Relaxed structures from a DFT study of these cases:
- the sublimation In(C4H7)3(s) → In(C4H7)3(g) (C4H7 has SMILES C=C([CH2-])C); chain structure, 4 formula units per primitive cell
- the sublimation 2 In(C4H7)3(s) → In2C24H42(g) (C4H7 has SMILES C=C([CH2-])C); chain structure, 4 formula units per primitive cell
- solid In(C4H7)3 (C4H7 has SMILES C=C([CH2-])C); chain structure, 4 formula units per primitive cell
- gaseous In(C4H7)3 (C4H7 has SMILES C=C([CH2-])C); 4 formula units per primitive cell
- gaseous In2C24H42, the dimer of In(C4H7)3 (C4H7 has SMILES C=C([CH2-])C); 4 formula units per primitive cell

They can include metastable forms, forms that only their symmetry keeps from distorting, and reference structures, such as a clean host or a free molecule. Many lattices were held, and may come from another functional.

The crystal (In(C4H7)3), relaxed in rev-vdW-DF2 with the lattice free:
{"group": "P2_1/c", "cell": {"a": 11.831, "b": 9.756, "c": 11.011, "beta": 94.91}, "sites": [["C", "4e", 0.0993, 0.0332, 0.1652], ["C", "4e", 0.1001, 0.7179, 0.7069], ["C", "4e", 0.1223, 0.6113, 0.6345], ["C", "4e", 0.1321, 0.1007, 0.5291], ["C", "4e", 0.1772, 0.6333, 0.5177], ["C", "4e", 0.2252, 0.2265, 0.9005], ["C", "4e", 0.2307, 0.1941, 0.5106], ["C", "4e", 0.3222, 0.197, 0.5991], ["C", "4e", 0.4163, 0.5993, 0.3351], ["C", "4e", 0.4171, 0.0041, 0.2596], ["C", "4e", 0.4406, 0.6557, 0.1195], ["C", "4e", 0.4774, 0.5851, 0.2378], ["H", "4e", 0.0394, 0.0439, 0.2358], ["H", "4e", 0.0506, 0.1515, 0.5019], ["H", "4e", 0.06, 0.703, 0.7919], ["H", "4e", 0.0695, 0.0939, 0.0843], ["H", "4e", 0.1231, 0.6771, 0.1843], ["H", "4e", 0.1251, 0.5885, 0.4397], ["H", "4e", 0.133, 0.0652, 0.624], ["H", "4e", 0.1361, 0.0091, 0.4703], ["H", "4e", 0.1393, 0.1918, 0.8679], ["H", "4e", 0.1907, 0.7426, 0.4988], ["H", "4e", 0.2601, 0.5808, 0.5206], ["H", "4e", 0.2892, 0.1451, 0.898], ["H", "4e", 0.3319, 0.1131, 0.6656], ["H", "4e", 0.3401, 0.6633, 0.3309], ["H", "4e", 0.3593, 0.7092, 0.1239], ["H", "4e", 0.4011, 0.2485, 0.5794], ["H", "4e", 0.4074, 0.567, 0.6819], ["H", "4e", 0.4099, 0.5542, 0.8443], ["H", "4e", 0.4315, 0.5808, 0.044], ["H", "4e", 0.4415, 0.5481, 0.4217], ["H", "4e", 0.4952, 0.2309, 0.4049], ["In", "4e", 0.2605, 0.1333, 0.2391]]}

A free molecule (12 C, 21 H and 1 In atoms), relaxed in rev-vdW-DF2:
34
pbc="F F F"
H -0.171 -3.434 -2.021
H -2.032 -3.366 -2.015
H -2.307 1.537 3.557
H -0.978 0.252 3.795
H 2.928 1.777 -0.789
H 3.819 0.409 -1.687
H -3.229 -2.395 -0.201
H -2.381 -2.503 1.368
H -2.396 -0.973 0.487
H -1.997 3.381 2.086
H -0.92 3.05 0.7
H -0.306 3.958 2.086
H 2.637 -1.141 -3.071
H 1.426 -0.24 -4.029
H 0.884 -1.329 -2.748
H 1.087 -2.536 -0.115
H 0.178 -2.32 1.415
H 1.299 0.703 2.811
H 1.531 2.17 1.794
H -0.413 0.886 -2.378
H 0.444 2.233 -1.516
C -1.09 -3.119 -1.522
C -1.308 1.174 3.309
C 2.879 0.915 -1.459
C -1.064 -2.471 -0.343
C -0.51 1.844 2.455
C 1.715 0.543 -2.055
In 0.462 0.12 0.261
C -2.338 -2.07 0.353
C -0.968 3.123 1.801
C 1.675 -0.612 -3.02
C 0.196 -2.08 0.34
C 0.839 1.358 2.058
C 0.41 1.154 -1.708

A free molecule (12 C, 21 H and 1 In atoms), relaxed in rev-vdW-DF2:
34
pbc="F F F"
H -1.981 3.78 -0.189
H -3.131 2.541 -0.975
H 0.11 0.752 2.658
H -1.146 1.349 1.41
H 2.194 -1.301 -3.096
H 3.46 -0.232 -2.243
H 0.378 3.548 -0.34
H 0.929 1.848 -0.368
H 0.911 2.784 -1.866
H -1.47 -2.156 3.551
H 0.192 -1.531 3.343
H -0.491 -2.719 2.193
H 3.522 -0.039 0.126
H 3.052 -1.555 0.945
H 1.923 -0.195 0.911
H -0.404 0.785 -2.739
H -2.174 0.772 -2.413
H -3.114 -0.299 0.866
H -2.818 -2.061 1.196
H 0.962 -2.778 0.078
H 0.753 -2.782 -1.702
C -2.107 2.861 -0.764
C -0.724 0.524 1.992
C 2.609 -0.911 -2.163
C -1.045 2.158 -1.204
C -1.28 -0.718 1.968
C 2.098 -1.258 -0.967
In -0.91 -0.89 -0.654
C 0.362 2.617 -0.923
C -0.72 -1.833 2.81
C 2.686 -0.726 0.314
C -1.178 0.89 -1.963
C -2.362 -1.081 1.027
C 0.914 -2.145 -0.82

A free molecule (24 C, 42 H and 2 In atoms), relaxed in rev-vdW-DF2:
68
pbc="F F F"
H 3.449 1.675 -4.235
H 1.954 0.998 -5.119
H -1.814 -5.25 -0.87
H -2.295 -3.657 -0.025
H -4.979 1.32 1.863
H -4.078 -0.058 2.734
H 3.704 0.053 1.139
H 4.324 1.796 0.916
H -0.597 1.272 -2.895
H 1.045 1.476 -2.06
H 4.314 -1.31 -2.575
H 4.508 0.464 -2.495
H 3.32 -0.365 -1.458
H -1.139 -5.287 -3.143
H -1.999 -4.072 -4.129
H -0.309 -3.804 -3.691
H -2.357 3.686 1.976
H -4.132 3.536 1.84
H -3.368 3.94 3.402
H 2.987 3.089 3.867
H 1.754 3.408 2.642
H 3.481 3.587 2.225
H -2.63 1.412 -1.736
H -2.464 3.016 -0.978
H -2.67 1.591 0.047
H -0.564 -3.222 2.508
H 0.462 -3.796 1.164
H 1.19 -2.842 2.465
H 1.153 -1.264 -4.565
H 2.158 -2.282 -3.484
H -2.239 -1.702 -3.163
H -2.477 -1.586 -1.386
H 1.319 -0.248 0.176
H 1.936 -1.937 0.122
H -2.12 0.548 4.194
H -1.626 2.267 4.301
H 1.776 0.849 4.154
H 2.061 -0.425 2.922
H -0.498 3.157 0.788
H 1.065 2.402 0.245
H -1.542 -0.348 0.476
H -1.914 -1.402 1.944
C 2.708 0.88 -4.336
C -1.95 -4.168 -0.928
C -4.12 0.998 2.454
C 3.65 1.106 1.427
C -0.035 1.326 -1.955
C 2.726 -0.204 -3.536
C -1.718 -3.491 -2.07
C -3.167 1.869 2.843
C 2.804 1.53 2.385
C -0.694 1.821 -0.839
C 0.017 -1.711 1.055
In 0.184 -1.143 -1.995
C 3.775 -0.353 -2.464
C -1.266 -4.21 -3.316
C -3.269 3.33 2.487
C 2.763 2.98 2.793
C -2.195 1.95 -0.881
C 0.278 -2.957 1.855
C 1.713 -1.282 -3.618
C -1.852 -2.016 -2.182
C 1.036 -1.309 0.107
C -1.968 1.473 3.619
C 1.837 0.641 3.073
C -0.019 2.262 0.359
C -1.158 -1.004 1.263
In -0.228 0.999 2.296
